Relaxed crystal structures

ZrRu3C (Pm-3m), relaxed in r2SCAN:
{"group": "Pm-3m", "cell": {"a": 4.072}, "sites": [["Zr", "1a", 0, 0, 0], ["Ru", "3c", 0, 0.5, 0.5], ["C", "1b", 0.5, 0.5, 0.5]]}

V4C3 (Pm-3m), relaxed in r2SCAN:
{"group": "Pm-3m", "cell": {"a": 4.104}, "sites": [["V", "1a", 0, 0, 0], ["V", "3c", 0, 0.5, 0.5], ["C", "3d", 0.5, 0, 0]]}

TiV3C4 (Pm-3m), relaxed in r2SCAN:
{"group": "Pm-3m", "cell": {"a": 4.188}, "sites": [["Ti", "1a", 0, 0, 0], ["V", "3c", 0, 0.5, 0.5], ["C", "3d", 0.5, 0, 0], ["C", "1b", 0.5, 0.5, 0.5]]}

Ti4CN3 (Pm-3m), relaxed in r2SCAN:
{"group": "Pm-3m", "cell": {"a": 4.254}, "sites": [["Ti", "1a", 0, 0, 0], ["Ti", "3c", 0, 0.5, 0.5], ["N", "3d", 0.5, 0, 0], ["C", "1b", 0.5, 0.5, 0.5]]}

MgTi3CN3 (Pm-3m), relaxed in r2SCAN:
{"group": "Pm-3m", "cell": {"a": 4.257}, "sites": [["Mg", "1a", 0, 0, 0], ["Ti", "3c", 0, 0.5, 0.5], ["N", "3d", 0.5, 0, 0], ["C", "1b", 0.5, 0.5, 0.5]]}

AlTi3CN3 (Pm-3m), relaxed in r2SCAN:
{"group": "Pm-3m", "cell": {"a": 4.223}, "sites": [["Al", "1a", 0, 0, 0], ["Ti", "3c", 0, 0.5, 0.5], ["N", "3d", 0.5, 0, 0], ["C", "1b", 0.5, 0.5, 0.5]]}
